Relaxed structures: Fm-3m Ir(111) on Fm-3m Mg2Si(111)

3 cells of Ir(111) on 1 of Mg2Si(111), with [11-2] along [10-1]; the film is strained by −4.8% and −4.8% in the plane and +2.5% along its normal. The learned potential PET-MAD placed the film on the substrate, for up to three pairs of terminations. DFT then relaxed up to 6 Å on each side of the interface, with the rest of the substrate held and the rest of the film rigid, and the same atoms of each slab alone.

The interface (Ir18Mg14Si7), relaxed in r2SCAN+rVV10:
39
Lattice="4.4702 0 0 -2.2351 3.8713 0 0 0 50.4" pbc="T T F"
Mg 0 2.584 7.027
Si 0 0.001 7.706
Mg 2.236 1.291 8.697
Mg 0.001 0.001 10.476
Si 2.236 1.291 11.409
Mg 0 2.581 12.305
Mg 2.235 1.29 14.13
Si 0 2.581 15.042
Mg 0 0 15.955
Mg 0 2.581 17.78
Si 0 0 18.692
Mg 2.235 1.29 19.605
Mg 0 0 21.43
Si 2.235 1.29 22.342
Mg 0 2.581 23.255
Mg 2.235 1.29 25.08
Si 0.001 2.585 25.988
Mg 0.014 0.004 26.94
Mg 0.036 2.593 28.699
Si -0.002 0.058 29.707
Mg 2.252 1.311 29.85
Ir -0.898 3.065 31.445
Ir 3.584 0.49 32.093
Ir 1.319 1.789 32.235
Ir 0.576 0.532 34.422
Ir 2.819 1.837 34.368
Ir 0.557 3.119 34.377
Ir -0.177 1.825 36.649
Ir 2.058 0.539 36.652
Ir 2.054 3.116 36.659
Ir 3.547 0.53 38.921
Ir 1.312 1.821 38.921
Ir -0.923 3.111 38.921
Ir 0.57 0.529 41.172
Ir 2.805 1.82 41.172
Ir 0.57 3.11 41.172
Ir 2.058 0.529 43.405
Ir -0.177 1.819 43.405
Ir 2.058 3.11 43.405

The strained slab of Fm-3m Ir(111) alone (Ir18), relaxed in r2SCAN+rVV10:
18
Lattice="4.4702 0 0 -2.2351 3.8713 0 0 0 25.6" pbc="T T F"
Ir 3.56 0.563 7.159
Ir 1.325 1.853 7.159
Ir -0.91 3.143 7.159
Ir 0.58 0.564 9.403
Ir 2.815 1.854 9.403
Ir 0.58 3.145 9.403
Ir 2.072 0.568 11.664
Ir -0.163 1.858 11.664
Ir 2.072 3.149 11.664
Ir 3.559 0.566 13.937
Ir 1.324 1.856 13.937
Ir -0.911 3.147 13.937
Ir 0.582 0.564 16.188
Ir 2.817 1.855 16.188
Ir 0.582 3.145 16.188
Ir 2.07 0.564 18.42
Ir -0.165 1.855 18.42
Ir 2.07 3.145 18.42
